Relaxed surfaces of In2LiGaF6 (Fm-3m)

Miller indices refer to the conventional cell with roughly a = 8.2 Å. A slab's termination, or an adsorbate's site, needn't be the most stable one. Unless it was free, the lattice is the bulk crystal's, which may come from another functional.

A (111) slab (36 F, 6 Ga, 12 In and 6 Li atoms), relaxed in r2SCAN:
60
Lattice="5.7894 0 0 0 10.0275 0 0 0 28.521" pbc="T T F"
In 2.895 1.025 7.56
Li 0 3.482 8.041
F 0 1.701 8.277
In 0 6.896 8.325
F 1.372 9.466 8.337
F 4.417 9.466 8.337
F 1.526 4.37 8.408
F 4.263 4.37 8.408
F 2.895 6.688 8.589
Ga 0 0.197 9.425
Ga 2.895 5.055 9.515
F 0 8.566 10.402
F 1.357 0.949 10.522
F 4.432 0.949 10.522
In 2.895 8.28 10.537
F 2.895 3.512 10.608
F 1.509 5.867 10.65
F 4.28 5.867 10.65
In 0 3.43 10.96
Li 2.895 1.741 11.423
Li 0 6.602 11.973
In 0 9.952 12.977
F 1.325 2.598 13.127
F 4.465 2.598 13.127
F 0 4.939 13.165
In 2.895 5.083 13.215
F 1.513 7.578 13.157
F 4.277 7.578 13.157
F 2.895 9.922 13.208
Ga 0 3.342 14.261
Ga 2.895 8.356 14.261
In 2.895 1.602 15.306
F 2.895 6.791 15.313
F 0 1.746 15.356
F 1.325 4.087 15.394
F 4.465 4.087 15.394
F 1.513 9.134 15.364
F 4.277 9.134 15.364
In 0 6.761 15.544
Li 0 0.083 16.548
Li 2.895 4.944 17.098
In 0 3.255 17.561
F 1.509 0.818 17.871
F 4.28 0.818 17.871
F 2.895 3.173 17.913
F 1.357 5.736 17.999
F 4.432 5.736 17.999
In 2.895 8.432 17.984
F 0 8.146 18.119
Ga 2.895 1.63 19.006
Ga 0 6.488 19.096
F 2.895 10.024 19.932
F 1.526 2.315 20.113
F 4.263 2.315 20.113
F 0 4.984 20.244
F 1.372 7.246 20.184
F 4.417 7.246 20.184
In 0 9.816 20.196
Li 0 3.203 20.48
In 2.895 5.66 20.961

A (111) slab (18 F, 3 Ga, 6 In and 3 Li atoms), relaxed in r2SCAN with the first 10 atoms held:
30
Lattice="5.7894 0 0 -2.8947 5.0137 0 0 0 27.3393" pbc="T T F"
Li 2.895 1.671 11.897
In 0 0 13.079
F -1.355 2.56 13.154
F 1.355 2.56 13.154
F 0 4.907 13.154
Ga 0 3.342 14.261
In 2.895 1.671 15.442
F 0 1.778 15.367
F -1.355 4.125 15.367
F 1.355 4.125 15.367
Li 0 3.342 8.048
F 0 1.553 8.282
F -1.55 4.237 8.282
F 1.55 4.237 8.282
In 2.895 1.671 8.389
Ga 0 0 9.386
F 1.403 0.81 10.416
F 4.387 0.81 10.416
F 2.895 3.394 10.416
In 0 3.342 11.092
Li 0 0 16.891
F 1.545 0.892 17.748
F 4.245 0.892 17.748
F 2.895 3.23 17.748
In 0 3.342 18.176
Ga 2.895 1.671 18.905
F 2.895 0.111 19.938
F 1.543 2.452 19.938
F 4.246 2.452 19.938
In 0 0 20.437

A (110) slab (24 F, 4 Ga, 8 In and 4 Li atoms), relaxed in r2SCAN with the first 16 atoms held:
40
Lattice="5.7894 0 0 0 8.1874 0 0 0 25.734" pbc="T T F"
Li 2.895 0 11.42
In 0 2.047 11.42
F 2.895 2.177 11.42
Ga 2.895 4.094 11.42
F 2.895 6.01 11.42
In 0 6.141 11.42
F 1.54 4.094 12.775
F 4.25 4.094 12.775
F 1.355 0 12.959
F 4.434 0 12.959
Ga 0 0 14.314
F 0 1.916 14.314
In 2.895 2.047 14.314
Li 0 4.094 14.314
In 2.895 6.141 14.314
F 0 6.271 14.314
F 1.433 0 7.356
F 4.357 0 7.356
In 2.895 1.879 8.081
In 2.895 6.308 8.081
Ga 0 0 8.595
F 0 1.93 8.581
F 0 6.257 8.581
Li 0 4.094 9.035
F 1.398 0 9.913
F 4.391 0 9.913
F 1.544 4.094 10.064
F 4.245 4.094 10.064
F 1.351 0 15.67
F 4.439 0 15.67
F 1.496 4.094 15.821
F 4.293 4.094 15.821
Li 2.895 0 16.699
Ga 2.895 4.094 17.139
F 2.895 2.163 17.153
F 2.895 6.024 17.153
In 0 2.215 17.653
In 0 5.973 17.653
F 1.462 4.094 18.378
F 4.327 4.094 18.378

A (331) slab (36 F, 6 Ga, 12 In and 6 Li atoms), relaxed in r2SCAN with the first 21 atoms held:
60
Lattice="5.7894 0 0 2.8947 12.6177 0 0 0 26.3693" pbc="T T F"
Li 2.895 1.992 11.306
F 1.54 6.288 11.686
F 4.25 6.288 11.686
In 0 0 11.776
F 5.789 12.491 11.806
Ga 5.789 10.625 12.245
In 2.895 8.633 12.715
F 5.789 8.76 12.685
F 1.355 2.345 12.805
F 4.434 2.345 12.805
Li 5.789 6.641 13.185
F 4.434 10.936 13.564
F 7.144 10.936 13.564
F 5.789 4.521 13.684
In 2.895 4.649 13.654
Ga 5.789 2.656 14.124
In 2.895 0.664 14.593
F 5.789 0.791 14.563
F 4.25 6.994 14.683
F 7.329 6.994 14.683
Li 2.895 11.289 15.063
F 1.435 0.783 7.408
F 4.354 0.783 7.408
In 2.895 3.003 7.852
F 5.789 2.926 8.151
In 5.789 11.747 8.195
Ga 5.789 1.111 8.605
F 1.518 5.864 9.087
F 4.271 5.864 9.087
In 5.789 7.645 9.127
F 2.895 11.872 9.086
F 1.384 1.497 9.904
F 4.405 1.497 9.904
Li 2.895 10.039 9.925
F 2.895 7.982 10.063
Ga 2.895 6.063 10.366
In 5.789 3.991 10.502
F 2.895 4.155 10.667
F 4.419 10.275 10.997
F 7.16 10.275 10.997
In 5.789 9.353 15.177
F 1.325 3.005 15.475
F 4.464 3.005 15.475
F 2.895 9.174 15.699
Ga 2.895 7.288 16.046
In 5.789 5.305 16.372
F 2.895 5.417 16.416
Li 2.895 3.063 16.473
F 4.39 11.642 16.551
F 7.189 11.642 16.551
F 2.895 1.299 17.348
F 4.269 7.566 17.331
F 7.31 7.566 17.331
Ga 5.789 12.047 17.799
Li 5.789 8.398 17.919
In 5.789 1.453 18.32
F 5.789 10.2 18.327
In 2.895 10.23 18.359
F 4.371 12.393 19.01
F 7.207 12.393 19.01

A (100) slab (18 F, 3 Ga, 6 In and 3 Li atoms), relaxed in r2SCAN:
30
Lattice="5.7894 0 0 0 5.7894 0 0 0 26.6211" pbc="T T F"
F 0 0 7.336
In 2.895 0 7.376
Ga 0 0 9.148
F 1.436 1.331 9.188
F 4.353 1.331 9.188
F 1.436 4.458 9.188
F 4.353 4.458 9.188
Li 2.895 2.895 9.473
F 0 0 11.058
In 0 2.895 11.15
In 2.895 0 11.275
F 2.895 2.895 11.39
Li 0 0 13.311
F 1.536 1.55 13.311
F 4.253 1.55 13.311
Ga 2.895 2.895 13.311
F 1.536 4.239 13.311
F 4.253 4.239 13.311
F 2.895 2.895 15.231
In 2.895 0 15.346
In 0 2.895 15.471
F 0 0 15.563
Li 2.895 2.895 17.149
F 1.436 1.331 17.433
F 4.353 1.331 17.433
F 1.436 4.458 17.433
F 4.353 4.458 17.433
Ga 0 0 17.474
In 2.895 0 19.245
F 0 0 19.285
